Relaxed structures from a DFT study of an adlayer of NH on Mo(111)

They can include metastable forms and reference structures, such as a clean host or a free molecule. Learned potentials proposed many of the starting structures, and made any amorphous part.

A slab (HMo84N), relaxed in rev-vdW-DF2 with the first 42 atoms held:
86
Lattice="11.7814 0 0 -5.8907 10.203 0 0 0 27.5" pbc="T T F"
Mo 9.257 0.486 6
Mo 1.683 1.943 6
Mo 5.891 3.401 6
Mo -1.683 4.859 6
Mo 2.525 6.316 6
Mo 6.732 7.774 6
Mo -0.841 9.231 6
Mo 6.732 0.972 6.909
Mo -0.841 2.429 6.909
Mo 3.366 3.887 6.909
Mo 7.574 5.344 6.909
Mo 0 6.802 6.909
Mo 4.208 8.26 6.909
Mo -3.366 9.717 6.909
Mo 0 0 7.818
Mo 4.208 1.458 7.818
Mo 8.415 2.915 7.818
Mo 0.842 4.373 7.818
Mo 5.049 5.83 7.818
Mo -2.525 7.288 7.818
Mo 1.683 8.745 7.818
Mo 9.257 0.486 8.727
Mo 1.683 1.943 8.727
Mo 5.891 3.401 8.727
Mo -1.683 4.859 8.727
Mo 2.525 6.316 8.727
Mo 6.732 7.774 8.727
Mo -0.841 9.231 8.727
Mo 6.732 0.972 9.636
Mo -0.841 2.429 9.636
Mo 3.366 3.887 9.636
Mo 7.574 5.344 9.636
Mo 0 6.802 9.636
Mo 4.208 8.26 9.636
Mo -3.366 9.717 9.636
Mo 0 0 10.545
Mo 4.208 1.458 10.545
Mo 8.415 2.915 10.545
Mo 0.842 4.373 10.545
Mo 5.049 5.83 10.545
Mo -2.525 7.288 10.545
Mo 1.683 8.745 10.545
Mo 9.258 0.487 11.479
Mo 1.674 1.939 11.461
Mo 5.899 3.396 11.463
Mo -1.686 4.854 11.466
Mo 2.528 6.321 11.455
Mo 6.726 7.78 11.47
Mo -0.844 9.23 11.46
Mo 6.736 0.963 12.405
Mo -0.842 2.427 12.413
Mo 3.368 3.877 12.386
Mo 7.572 5.336 12.401
Mo -0.009 6.796 12.384
Mo 4.205 8.264 12.405
Mo -3.375 9.712 12.404
Mo 11.757 0.008 13.305
Mo 4.197 1.454 13.278
Mo 8.425 2.898 13.3
Mo 0.856 4.391 13.27
Mo 5.052 5.82 13.281
Mo -2.543 7.289 13.289
Mo 1.671 8.737 13.292
Mo 1.689 1.92 14.276
Mo 5.888 3.396 14.288
Mo -1.712 4.864 14.286
Mo 2.523 6.308 14.263
Mo 6.73 7.771 14.303
Mo -0.871 9.223 14.279
Mo 9.213 0.444 14.425
Mo 6.65 0.946 15.021
Mo 3.369 3.872 15.005
Mo 7.554 5.333 15.035
Mo -0.019 6.802 15.001
Mo 4.197 8.178 15.019
Mo -3.386 9.704 15.041
Mo -0.719 2.577 15.071
Mo 8.412 2.839 15.73
Mo -2.535 7.286 15.745
Mo 1.637 8.696 15.742
Mo 5.809 10.199 15.732
Mo 4.194 1.464 15.751
Mo 0.894 4.428 15.754
Mo 5.042 5.811 15.752
N 9.947 1.295 16.272
H 9.736 1.047 17.247

A slab (HMo84N), relaxed in rev-vdW-DF2 with the first 42 atoms held:
86
Lattice="11.7814 0 0 -5.8907 10.203 0 0 0 27.5" pbc="T T F"
Mo 9.257 0.486 6
Mo 1.683 1.943 6
Mo 5.891 3.401 6
Mo -1.683 4.859 6
Mo 2.525 6.316 6
Mo 6.732 7.774 6
Mo -0.841 9.231 6
Mo 6.732 0.972 6.909
Mo -0.841 2.429 6.909
Mo 3.366 3.887 6.909
Mo 7.574 5.344 6.909
Mo 0 6.802 6.909
Mo 4.208 8.26 6.909
Mo -3.366 9.717 6.909
Mo 0 0 7.818
Mo 4.208 1.458 7.818
Mo 8.415 2.915 7.818
Mo 0.842 4.373 7.818
Mo 5.049 5.83 7.818
Mo -2.525 7.288 7.818
Mo 1.683 8.745 7.818
Mo 9.257 0.486 8.727
Mo 1.683 1.943 8.727
Mo 5.891 3.401 8.727
Mo -1.683 4.859 8.727
Mo 2.525 6.316 8.727
Mo 6.732 7.774 8.727
Mo -0.841 9.231 8.727
Mo 6.732 0.972 9.636
Mo -0.841 2.429 9.636
Mo 3.366 3.887 9.636
Mo 7.574 5.344 9.636
Mo 0 6.802 9.636
Mo 4.208 8.26 9.636
Mo -3.366 9.717 9.636
Mo 0 0 10.545
Mo 4.208 1.458 10.545
Mo 8.415 2.915 10.545
Mo 0.842 4.373 10.545
Mo 5.049 5.83 10.545
Mo -2.525 7.288 10.545
Mo 1.683 8.745 10.545
Mo 9.255 0.485 11.466
Mo 1.682 1.945 11.466
Mo 5.889 3.404 11.464
Mo -1.679 4.861 11.465
Mo 2.526 6.316 11.466
Mo 6.734 7.773 11.468
Mo -0.842 9.234 11.468
Mo 6.724 0.966 12.397
Mo -0.842 2.426 12.391
Mo 3.358 3.898 12.36
Mo 7.574 5.344 12.391
Mo 0.002 6.795 12.4
Mo 4.202 8.253 12.402
Mo -3.36 9.717 12.4
Mo 4.193 1.484 13.301
Mo 8.416 2.909 13.289
Mo 0.859 4.375 13.305
Mo 5.027 5.819 13.306
Mo -2.529 7.289 13.292
Mo 1.676 8.751 13.298
Mo 5.886 10.195 13.293
Mo 1.689 1.947 14.223
Mo 5.872 3.394 14.216
Mo 9.248 0.488 14.278
Mo -1.683 4.858 14.28
Mo 2.517 6.311 14.3
Mo 6.719 7.771 14.275
Mo -0.85 9.234 14.275
Mo 6.71 0.974 15.029
Mo -0.83 2.417 15.013
Mo 7.563 5.325 15.008
Mo -0.008 6.796 15.028
Mo 4.2 8.254 15.032
Mo -3.359 9.724 15.027
Mo 3.355 3.9 15.132
Mo 8.419 2.922 15.736
Mo -2.533 7.277 15.74
Mo 1.674 8.74 15.745
Mo 5.873 10.197 15.741
Mo 4.193 1.49 15.846
Mo 0.771 4.367 15.768
Mo 5.09 5.867 15.766
N 3.651 3.092 16.933
H 3.581 3.354 17.922

A slab (HMo84N), relaxed in rev-vdW-DF2 with the first 42 atoms held:
86
Lattice="11.7814 0 0 -5.8907 10.203 0 0 0 27.5" pbc="T T F"
Mo 9.257 0.486 6
Mo 1.683 1.943 6
Mo 5.891 3.401 6
Mo -1.683 4.859 6
Mo 2.525 6.316 6
Mo 6.732 7.774 6
Mo -0.841 9.231 6
Mo 6.732 0.972 6.909
Mo -0.841 2.429 6.909
Mo 3.366 3.887 6.909
Mo 7.574 5.344 6.909
Mo 0 6.802 6.909
Mo 4.208 8.26 6.909
Mo -3.366 9.717 6.909
Mo 0 0 7.818
Mo 4.208 1.458 7.818
Mo 8.415 2.915 7.818
Mo 0.842 4.373 7.818
Mo 5.049 5.83 7.818
Mo -2.525 7.288 7.818
Mo 1.683 8.745 7.818
Mo 9.257 0.486 8.727
Mo 1.683 1.943 8.727
Mo 5.891 3.401 8.727
Mo -1.683 4.859 8.727
Mo 2.525 6.316 8.727
Mo 6.732 7.774 8.727
Mo -0.841 9.231 8.727
Mo 6.732 0.972 9.636
Mo -0.841 2.429 9.636
Mo 3.366 3.887 9.636
Mo 7.574 5.344 9.636
Mo 0 6.802 9.636
Mo 4.208 8.26 9.636
Mo -3.366 9.717 9.636
Mo 0 0 10.545
Mo 4.208 1.458 10.545
Mo 8.415 2.915 10.545
Mo 0.842 4.373 10.545
Mo 5.049 5.83 10.545
Mo -2.525 7.288 10.545
Mo 1.683 8.745 10.545
Mo 9.25 0.486 11.453
Mo 1.691 1.939 11.464
Mo 5.89 3.393 11.469
Mo -1.682 4.869 11.465
Mo 2.524 6.316 11.461
Mo 6.738 7.774 11.467
Mo -0.841 9.235 11.48
Mo 6.724 0.963 12.405
Mo -0.839 2.432 12.386
Mo 3.369 3.878 12.405
Mo 7.575 5.342 12.403
Mo 0 6.805 12.406
Mo 4.213 8.249 12.386
Mo -3.37 9.712 12.411
Mo 11.749 0.007 13.272
Mo 4.206 1.435 13.306
Mo 8.415 2.925 13.282
Mo 0.843 4.37 13.281
Mo 5.048 5.815 13.289
Mo -2.523 7.308 13.299
Mo 1.686 8.739 13.293
Mo 9.253 0.495 14.257
Mo 1.692 1.964 14.278
Mo 5.892 3.403 14.301
Mo -1.688 4.865 14.289
Mo 2.538 6.302 14.283
Mo 6.727 7.75 14.288
Mo -0.796 9.216 14.429
Mo 6.798 1.005 15.021
Mo -0.841 2.442 15.003
Mo 3.374 3.878 15.039
Mo 7.583 5.341 15.035
Mo 0.049 6.745 15.023
Mo 4.207 8.245 15.004
Mo -3.571 9.753 15.068
Mo 4.242 1.382 15.732
Mo 5.039 5.818 15.747
Mo -2.472 7.331 15.729
Mo 1.732 8.732 15.742
Mo 11.69 0.024 15.756
Mo 8.422 2.924 15.754
Mo 0.83 4.364 15.752
N -1.909 9.433 16.279
H -1.6 9.362 17.256

A slab (H4Mo84N4), relaxed in rev-vdW-DF2 with the first 42 atoms held:
92
Lattice="11.7814 0 0 -5.8907 10.203 0 0 0 27.5" pbc="T T F"
Mo 9.257 0.486 6
Mo 1.683 1.943 6
Mo 5.891 3.401 6
Mo -1.683 4.859 6
Mo 2.525 6.316 6
Mo 6.732 7.774 6
Mo -0.841 9.231 6
Mo 6.732 0.972 6.909
Mo -0.841 2.429 6.909
Mo 3.366 3.887 6.909
Mo 7.574 5.344 6.909
Mo 0 6.802 6.909
Mo 4.208 8.26 6.909
Mo -3.366 9.717 6.909
Mo 0 0 7.818
Mo 4.208 1.458 7.818
Mo 8.415 2.915 7.818
Mo 0.842 4.373 7.818
Mo 5.049 5.83 7.818
Mo -2.525 7.288 7.818
Mo 1.683 8.745 7.818
Mo 9.257 0.486 8.727
Mo 1.683 1.943 8.727
Mo 5.891 3.401 8.727
Mo -1.683 4.859 8.727
Mo 2.525 6.316 8.727
Mo 6.732 7.774 8.727
Mo -0.841 9.231 8.727
Mo 6.732 0.972 9.636
Mo -0.841 2.429 9.636
Mo 3.366 3.887 9.636
Mo 7.574 5.344 9.636
Mo 0 6.802 9.636
Mo 4.208 8.26 9.636
Mo -3.366 9.717 9.636
Mo 0 0 10.545
Mo 4.208 1.458 10.545
Mo 8.415 2.915 10.545
Mo 0.842 4.373 10.545
Mo 5.049 5.83 10.545
Mo -2.525 7.288 10.545
Mo 1.683 8.745 10.545
Mo 9.246 0.483 11.452
Mo 1.694 1.948 11.465
Mo 5.876 3.4 11.462
Mo -1.67 4.856 11.457
Mo 2.511 6.313 11.479
Mo 6.73 7.771 11.451
Mo -0.841 9.226 11.476
Mo 6.715 0.961 12.4
Mo -0.839 2.422 12.366
Mo 3.357 3.887 12.414
Mo 7.577 5.33 12.376
Mo 0.001 6.79 12.407
Mo 4.188 8.25 12.391
Mo -3.36 9.708 12.384
Mo 0.01 0.002 13.257
Mo 4.202 1.457 13.331
Mo 8.417 2.934 13.261
Mo 0.849 4.354 13.338
Mo 5.03 5.868 13.28
Mo -2.514 7.256 13.294
Mo 1.665 8.763 13.316
Mo 9.219 0.463 14.233
Mo 6.719 7.737 14.231
Mo 1.658 1.877 14.297
Mo 5.875 3.4 14.251
Mo -1.706 4.791 14.31
Mo -0.904 9.188 14.322
Mo 2.464 6.297 14.355
Mo -0.903 2.324 14.974
Mo 7.505 5.322 15.007
Mo 4.291 8.42 15.047
Mo -3.436 9.596 15.014
Mo 6.835 1.148 15.069
Mo 3.488 3.98 15.068
Mo 0.015 6.817 15.057
Mo 4.996 5.881 15.749
Mo -2.576 7.181 15.749
Mo 4.113 1.344 15.797
Mo 8.413 2.928 15.77
Mo 0.782 4.169 15.822
Mo 1.566 8.724 15.81
Mo 5.887 10.199 15.777
N 2.369 2.668 16.2
N 3.071 7.257 16.233
N -0.193 10.048 16.192
N -0.882 5.41 16.25
H -0.445 9.746 17.145
H 2.138 2.366 17.158
H -1.322 5.264 17.167
H 2.939 6.87 17.175

A slab (H4Mo84N4), relaxed in rev-vdW-DF2 with the first 42 atoms held:
92
Lattice="11.7814 0 0 -5.8907 10.203 0 0 0 27.5" pbc="T T F"
Mo 9.257 0.486 6
Mo 1.683 1.943 6
Mo 5.891 3.401 6
Mo -1.683 4.859 6
Mo 2.525 6.316 6
Mo 6.732 7.774 6
Mo -0.841 9.231 6
Mo 6.732 0.972 6.909
Mo -0.841 2.429 6.909
Mo 3.366 3.887 6.909
Mo 7.574 5.344 6.909
Mo 0 6.802 6.909
Mo 4.208 8.26 6.909
Mo -3.366 9.717 6.909
Mo 0 0 7.818
Mo 4.208 1.458 7.818
Mo 8.415 2.915 7.818
Mo 0.842 4.373 7.818
Mo 5.049 5.83 7.818
Mo -2.525 7.288 7.818
Mo 1.683 8.745 7.818
Mo 9.257 0.486 8.727
Mo 1.683 1.943 8.727
Mo 5.891 3.401 8.727
Mo -1.683 4.859 8.727
Mo 2.525 6.316 8.727
Mo 6.732 7.774 8.727
Mo -0.841 9.231 8.727
Mo 6.732 0.972 9.636
Mo -0.841 2.429 9.636
Mo 3.366 3.887 9.636
Mo 7.574 5.344 9.636
Mo 0 6.802 9.636
Mo 4.208 8.26 9.636
Mo -3.366 9.717 9.636
Mo 0 0 10.545
Mo 4.208 1.458 10.545
Mo 8.415 2.915 10.545
Mo 0.842 4.373 10.545
Mo 5.049 5.83 10.545
Mo -2.525 7.288 10.545
Mo 1.683 8.745 10.545
Mo 9.24 0.482 11.469
Mo 1.68 1.935 11.451
Mo 5.894 3.394 11.476
Mo -1.693 4.859 11.456
Mo 2.538 6.315 11.459
Mo 6.728 7.77 11.466
Mo -0.831 9.236 11.467
Mo 6.73 0.962 12.403
Mo -0.859 2.428 12.388
Mo 3.373 3.881 12.39
Mo 7.569 5.335 12.411
Mo 0.005 6.797 12.376
Mo 4.211 8.249 12.394
Mo -3.375 9.706 12.393
Mo 0.856 4.376 13.249
Mo 11.728 0.035 13.266
Mo 4.201 1.427 13.29
Mo 8.397 2.926 13.327
Mo 5.062 5.81 13.326
Mo -2.51 7.326 13.276
Mo 1.701 8.714 13.3
Mo 1.667 1.917 14.232
Mo -1.7 4.848 14.245
Mo 9.194 0.476 14.343
Mo 5.844 3.361 14.344
Mo 2.528 6.246 14.331
Mo 6.729 7.748 14.265
Mo -0.825 9.214 14.387
Mo 6.712 0.902 15.024
Mo 3.313 3.785 15.012
Mo -0.01 6.728 14.973
Mo 4.329 8.311 15.037
Mo -0.761 2.604 15.051
Mo 7.712 5.493 15.081
Mo -3.585 9.731 15.056
Mo 11.645 0.043 15.742
Mo 4.203 1.354 15.739
Mo 1.719 8.595 15.724
Mo 8.293 2.867 15.811
Mo 0.842 4.368 15.768
Mo 5.002 5.684 15.816
Mo -2.413 7.35 15.751
N 9.803 1.423 16.229
N 6.574 4.195 16.215
N 3.326 6.954 16.234
N -1.942 9.463 16.293
H 9.652 1.049 17.174
H 6.324 3.885 17.166
H 3.004 6.758 17.191
H -1.598 9.338 17.254

A slab (H4Mo84N4), relaxed in rev-vdW-DF2 with the first 42 atoms held:
92
Lattice="11.7814 0 0 -5.8907 10.203 0 0 0 27.5" pbc="T T F"
Mo 9.257 0.486 6
Mo 1.683 1.943 6
Mo 5.891 3.401 6
Mo -1.683 4.859 6
Mo 2.525 6.316 6
Mo 6.732 7.774 6
Mo -0.841 9.231 6
Mo 6.732 0.972 6.909
Mo -0.841 2.429 6.909
Mo 3.366 3.887 6.909
Mo 7.574 5.344 6.909
Mo 0 6.802 6.909
Mo 4.208 8.26 6.909
Mo -3.366 9.717 6.909
Mo 0 0 7.818
Mo 4.208 1.458 7.818
Mo 8.415 2.915 7.818
Mo 0.842 4.373 7.818
Mo 5.049 5.83 7.818
Mo -2.525 7.288 7.818
Mo 1.683 8.745 7.818
Mo 9.257 0.486 8.727
Mo 1.683 1.943 8.727
Mo 5.891 3.401 8.727
Mo -1.683 4.859 8.727
Mo 2.525 6.316 8.727
Mo 6.732 7.774 8.727
Mo -0.841 9.231 8.727
Mo 6.732 0.972 9.636
Mo -0.841 2.429 9.636
Mo 3.366 3.887 9.636
Mo 7.574 5.344 9.636
Mo 0 6.802 9.636
Mo 4.208 8.26 9.636
Mo -3.366 9.717 9.636
Mo 0 0 10.545
Mo 4.208 1.458 10.545
Mo 8.415 2.915 10.545
Mo 0.842 4.373 10.545
Mo 5.049 5.83 10.545
Mo -2.525 7.288 10.545
Mo 1.683 8.745 10.545
Mo 9.269 0.488 11.437
Mo 5.879 3.403 11.45
Mo 1.67 1.95 11.473
Mo -1.677 4.859 11.482
Mo 2.511 6.318 11.465
Mo 6.748 7.763 11.462
Mo -0.857 9.223 11.464
Mo 6.71 0.962 12.322
Mo -0.838 2.435 12.396
Mo 3.345 3.894 12.397
Mo 7.583 5.323 12.414
Mo -0.003 6.798 12.438
Mo 4.214 8.238 12.358
Mo -3.366 9.706 12.402
Mo 4.164 1.491 13.273
Mo 8.388 2.872 13.292
Mo 0.818 4.394 13.345
Mo 5.069 5.846 13.278
Mo -2.514 7.256 13.348
Mo 1.676 8.802 13.273
Mo -5.861 10.17 13.29
Mo 9.27 0.462 14.128
Mo 5.872 3.37 14.226
Mo -1.744 4.787 14.35
Mo 2.496 6.348 14.261
Mo 6.735 7.701 14.321
Mo -0.845 9.208 14.26
Mo 1.607 1.939 14.35
Mo 6.604 0.974 14.979
Mo -0.951 2.321 15.027
Mo 7.521 5.179 15.047
Mo 4.147 8.263 14.974
Mo -3.252 9.774 15.049
Mo 3.441 4.08 15.058
Mo 0.153 7.002 15.118
Mo 4.03 1.52 15.728
Mo 5.899 10.054 15.719
Mo 0.716 4.33 15.8
Mo 5.048 5.841 15.762
Mo -2.581 7.139 15.816
Mo 1.825 9.017 15.849
Mo 8.386 2.584 15.853
N 2.224 2.874 16.23
N -0.999 5.652 16.205
N -4.259 8.404 16.23
N 7.639 0.78 16.799
H 2.039 2.534 17.183
H -1.255 5.339 17.155
H -4.588 8.216 17.187
H 7.149 0.874 17.703

A slab (H4Mo84N4), relaxed in rev-vdW-DF2 with the first 42 atoms held:
92
Lattice="11.7814 0 0 -5.8907 10.203 0 0 0 27.5" pbc="T T F"
Mo 9.257 0.486 6
Mo 1.683 1.943 6
Mo 5.891 3.401 6
Mo -1.683 4.859 6
Mo 2.525 6.316 6
Mo 6.732 7.774 6
Mo -0.841 9.231 6
Mo 6.732 0.972 6.909
Mo -0.841 2.429 6.909
Mo 3.366 3.887 6.909
Mo 7.574 5.344 6.909
Mo 0 6.802 6.909
Mo 4.208 8.26 6.909
Mo -3.366 9.717 6.909
Mo 0 0 7.818
Mo 4.208 1.458 7.818
Mo 8.415 2.915 7.818
Mo 0.842 4.373 7.818
Mo 5.049 5.83 7.818
Mo -2.525 7.288 7.818
Mo 1.683 8.745 7.818
Mo 9.257 0.486 8.727
Mo 1.683 1.943 8.727
Mo 5.891 3.401 8.727
Mo -1.683 4.859 8.727
Mo 2.525 6.316 8.727
Mo 6.732 7.774 8.727
Mo -0.841 9.231 8.727
Mo 6.732 0.972 9.636
Mo -0.841 2.429 9.636
Mo 3.366 3.887 9.636
Mo 7.574 5.344 9.636
Mo 0 6.802 9.636
Mo 4.208 8.26 9.636
Mo -3.366 9.717 9.636
Mo 0 0 10.545
Mo 4.208 1.458 10.545
Mo 8.415 2.915 10.545
Mo 0.842 4.373 10.545
Mo 5.049 5.83 10.545
Mo -2.525 7.288 10.545
Mo 1.683 8.745 10.545
Mo -0.855 9.23 11.439
Mo 9.268 0.485 11.475
Mo 1.679 1.94 11.464
Mo 5.905 3.406 11.464
Mo -1.688 4.854 11.464
Mo 2.535 6.32 11.46
Mo 6.714 7.775 11.484
Mo 6.746 0.97 12.312
Mo -0.836 2.419 12.415
Mo 3.373 3.868 12.399
Mo 7.56 5.344 12.409
Mo 0 6.787 12.361
Mo 4.2 8.253 12.427
Mo -3.393 9.718 12.381
Mo 4.238 1.464 13.271
Mo 8.43 2.904 13.319
Mo 0.861 4.4 13.274
Mo 5.047 5.804 13.328
Mo -2.559 7.31 13.28
Mo 1.667 8.743 13.295
Mo 11.765 0.001 13.35
Mo -0.867 9.192 14.104
Mo -1.695 4.847 14.243
Mo 9.218 0.416 14.317
Mo 1.689 1.94 14.265
Mo 5.862 3.348 14.32
Mo 2.499 6.321 14.254
Mo 6.634 7.762 14.356
Mo 6.724 0.917 14.954
Mo 3.323 3.836 15.027
Mo -0.034 6.812 14.998
Mo -3.267 9.877 15.043
Mo -0.7 2.597 15.083
Mo 7.699 5.417 15.063
Mo 4.059 8.141 15.09
Mo -2.614 7.34 15.73
Mo 8.411 2.823 15.795
Mo 0.888 4.438 15.776
Mo 5.032 5.698 15.757
Mo 5.774 10.147 15.807
Mo 4.363 1.244 15.857
Mo 1.389 8.816 15.867
N 9.93 1.27 16.19
N 6.694 4.032 16.222
N -4.498 8.69 16.217
N 6.052 0.185 16.81
H 9.678 0.976 17.146
H 6.349 3.833 17.17
H -4.647 8.323 17.166
H 6.389 0.567 17.71

A slab (H7Mo84N7), relaxed in rev-vdW-DF2 with the first 42 atoms held:
98
Lattice="11.7814 0 0 -5.8907 10.203 0 0 0 27.5" pbc="T T F"
Mo 9.257 0.486 6
Mo 1.683 1.943 6
Mo 5.891 3.401 6
Mo -1.683 4.859 6
Mo 2.525 6.316 6
Mo 6.732 7.774 6
Mo -0.841 9.231 6
Mo 6.732 0.972 6.909
Mo -0.841 2.429 6.909
Mo 3.366 3.887 6.909
Mo 7.574 5.344 6.909
Mo 0 6.802 6.909
Mo 4.208 8.26 6.909
Mo -3.366 9.717 6.909
Mo 0 0 7.818
Mo 4.208 1.458 7.818
Mo 8.415 2.915 7.818
Mo 0.842 4.373 7.818
Mo 5.049 5.83 7.818
Mo -2.525 7.288 7.818
Mo 1.683 8.745 7.818
Mo 9.257 0.486 8.727
Mo 1.683 1.943 8.727
Mo 5.891 3.401 8.727
Mo -1.683 4.859 8.727
Mo 2.525 6.316 8.727
Mo 6.732 7.774 8.727
Mo -0.841 9.231 8.727
Mo 6.732 0.972 9.636
Mo -0.841 2.429 9.636
Mo 3.366 3.887 9.636
Mo 7.574 5.344 9.636
Mo 0 6.802 9.636
Mo 4.208 8.26 9.636
Mo -3.366 9.717 9.636
Mo 0 0 10.545
Mo 4.208 1.458 10.545
Mo 8.415 2.915 10.545
Mo 0.842 4.373 10.545
Mo 5.049 5.83 10.545
Mo -2.525 7.288 10.545
Mo 1.683 8.745 10.545
Mo 9.252 0.481 11.466
Mo 1.679 1.939 11.466
Mo 5.886 3.396 11.466
Mo -1.688 4.854 11.466
Mo 2.52 6.311 11.466
Mo 6.728 7.769 11.466
Mo -0.846 9.226 11.466
Mo 6.724 0.96 12.385
Mo -0.85 2.417 12.385
Mo 3.358 3.875 12.385
Mo 7.566 5.332 12.385
Mo -0.008 6.79 12.385
Mo 4.199 8.248 12.385
Mo -3.374 9.705 12.385
Mo 0.007 0.012 13.306
Mo 4.215 1.47 13.306
Mo 8.423 2.927 13.306
Mo 0.849 4.385 13.306
Mo 5.056 5.843 13.306
Mo -2.517 7.3 13.306
Mo 1.69 8.758 13.306
Mo 9.205 0.43 14.277
Mo 1.631 1.887 14.277
Mo 5.838 3.345 14.277
Mo -1.735 4.803 14.277
Mo 2.472 6.26 14.277
Mo 6.68 7.718 14.277
Mo -0.894 9.175 14.277
Mo 6.788 1.043 15.032
Mo -0.785 2.501 15.032
Mo 3.422 3.958 15.032
Mo 7.63 5.416 15.032
Mo 0.056 6.873 15.032
Mo 4.264 8.331 15.032
Mo -3.31 9.789 15.032
Mo 4.116 1.354 15.832
Mo 8.324 2.812 15.832
Mo 0.75 4.269 15.832
Mo 4.957 5.727 15.832
Mo -2.616 7.184 15.832
Mo 1.592 8.642 15.832
Mo 5.799 10.1 15.832
N 9.905 1.238 16.208
N 2.332 2.696 16.208
N 6.539 4.154 16.208
N -1.034 5.611 16.208
N 3.173 7.069 16.208
N -4.401 8.526 16.208
N -0.193 9.984 16.208
H 9.639 0.932 17.153
H 2.065 2.39 17.153
H 6.273 3.847 17.153
H -1.301 5.304 17.153
H 2.907 6.762 17.153
H -4.667 8.22 17.152
H -0.459 9.677 17.153

A slab (H7Mo84N7), relaxed in rev-vdW-DF2 with the first 42 atoms held:
98
Lattice="11.7814 0 0 -5.8907 10.203 0 0 0 27.5" pbc="T T F"
Mo 9.257 0.486 6
Mo 1.683 1.943 6
Mo 5.891 3.401 6
Mo -1.683 4.859 6
Mo 2.525 6.316 6
Mo 6.732 7.774 6
Mo -0.841 9.231 6
Mo 6.732 0.972 6.909
Mo -0.841 2.429 6.909
Mo 3.366 3.887 6.909
Mo 7.574 5.344 6.909
Mo 0 6.802 6.909
Mo 4.208 8.26 6.909
Mo -3.366 9.717 6.909
Mo 0 0 7.818
Mo 4.208 1.458 7.818
Mo 8.415 2.915 7.818
Mo 0.842 4.373 7.818
Mo 5.049 5.83 7.818
Mo -2.525 7.288 7.818
Mo 1.683 8.745 7.818
Mo 9.257 0.486 8.727
Mo 1.683 1.943 8.727
Mo 5.891 3.401 8.727
Mo -1.683 4.859 8.727
Mo 2.525 6.316 8.727
Mo 6.732 7.774 8.727
Mo -0.841 9.231 8.727
Mo 6.732 0.972 9.636
Mo -0.841 2.429 9.636
Mo 3.366 3.887 9.636
Mo 7.574 5.344 9.636
Mo 0 6.802 9.636
Mo 4.208 8.26 9.636
Mo -3.366 9.717 9.636
Mo 0 0 10.545
Mo 4.208 1.458 10.545
Mo 8.415 2.915 10.545
Mo 0.842 4.373 10.545
Mo 5.049 5.83 10.545
Mo -2.525 7.288 10.545
Mo 1.683 8.745 10.545
Mo 9.257 0.487 11.463
Mo 1.669 1.944 11.467
Mo 5.893 3.394 11.462
Mo -1.692 4.848 11.473
Mo 2.524 6.311 11.465
Mo 6.732 7.77 11.469
Mo -0.839 9.232 11.464
Mo 6.727 0.971 12.362
Mo -0.858 2.42 12.386
Mo 3.362 3.875 12.375
Mo 7.571 5.331 12.396
Mo -0.002 6.79 12.39
Mo 4.203 8.246 12.379
Mo -3.377 9.718 12.39
Mo 0.004 0.014 13.311
Mo 4.219 1.485 13.289
Mo 8.397 2.891 13.338
Mo 0.829 4.396 13.306
Mo 5.068 5.824 13.303
Mo -2.511 7.303 13.307
Mo 1.712 8.764 13.297
Mo 9.18 0.428 14.248
Mo -0.852 9.217 14.201
Mo 1.623 1.913 14.28
Mo 5.862 3.312 14.276
Mo -1.742 4.814 14.273
Mo 2.481 6.246 14.26
Mo 6.709 7.729 14.271
Mo -0.821 2.495 15.038
Mo 3.375 3.938 15.021
Mo 7.635 5.402 15.048
Mo 0.077 6.954 15.037
Mo 4.307 8.296 15.011
Mo -3.252 9.828 15.036
Mo 6.634 0.852 15.17
Mo 4.079 1.48 15.775
Mo 8.316 2.798 15.817
Mo 0.672 4.335 15.834
Mo 4.997 5.689 15.808
Mo -2.61 7.224 15.823
Mo 5.805 10.114 15.813
Mo 1.795 8.608 15.935
N 9.847 1.196 16.175
N 6.548 4.098 16.201
N -1.05 5.689 16.196
N 3.269 6.98 16.204
N -4.374 8.567 16.193
N 2.138 2.865 16.262
N 1.072 10.159 16.936
H 9.513 0.849 17.086
H -1.34 5.365 17.131
H 2.969 6.688 17.147
H -4.639 8.252 17.136
H 2.029 2.395 17.168
H 6.268 3.825 17.153
H 6.482 0.029 17.838
